Relaxed surfaces of B2N3Be2F4H3 (P1)

Miller indices refer to the conventional cell with roughly a = 5.0 Å, b = 5.0 Å, c = 13.0 Å, alpha = 94.9°, beta = 85.1°, gamma = 120.0°. A slab's termination, or an adsorbate's site, needn't be the most stable one. Unless it was free, the lattice is the bulk crystal's, which may come from another functional.

A (001) slab (4 B, 4 Be, 8 F, 6 H and 6 N atoms), relaxed in r2SCAN+rVV10 with the first 10 atoms held:
28
Lattice="4.9959 0 0 2.4942 4.3289 0 0 0 23.4287" pbc="T T F"
F 2.76 0.004 9.716
F 1.117 1.934 9.718
F 3.608 2.393 9.725
Be 4.992 2.886 10.189
Be 2.495 1.442 10.255
F 2.492 1.44 11.787
N 5.024 2.905 11.931
H 5.881 2.449 12.247
H 5.029 3.875 12.246
H 4.223 2.426 12.341
B 0.046 0.031 6.699
B 2.544 0.032 6.698
N 1.295 0.752 6.696
N 3.793 0.753 6.697
B 1.293 2.195 6.698
B 3.791 2.195 6.698
N 2.541 2.917 6.697
N 5.039 2.917 6.703
H 1.906 1.107 14.125
H 5.245 1.085 14.222
H 3.593 3.988 14.224
N 1.105 0.63 14.538
F 3.634 2.095 14.684
Be 3.633 2.094 16.218
Be 1.137 0.65 16.279
F 2.514 1.154 16.752
F 5.006 1.591 16.757
F 3.381 3.532 16.76

A (001) slab (4 B, 4 Be, 8 F, 6 H and 6 N atoms), relaxed in r2SCAN+rVV10 with the first 8 atoms held:
28
Lattice="4.9959 0 0 2.4942 4.3289 0 0 0 24.6838" pbc="T T F"
B 2.322 1.332 12.345
B 4.82 1.332 12.345
N 3.57 2.054 12.349
N 6.068 2.054 12.343
B 3.569 3.497 12.345
B 6.067 3.497 12.343
N 4.817 4.218 12.343
N 7.316 4.218 12.343
H 1.944 1.119 6.774
H 5.275 1.093 6.771
H 3.628 3.993 6.771
N 1.118 0.625 7.112
F 3.614 2.068 7.259
Be 3.614 2.068 8.791
Be 1.116 0.624 8.855
F 2.499 1.121 9.327
F 4.991 1.574 9.326
F 3.35 3.507 9.327
F 4.648 1.074 15.359
F 2.144 1.529 15.358
F 3.788 3.471 15.358
Be 3.527 2.025 15.827
Be 1.03 0.581 15.895
F 1.029 0.581 17.426
N 3.525 2.024 17.572
H 2.7 1.53 17.91
H 4.364 1.556 17.913
H 3.51 2.984 17.913
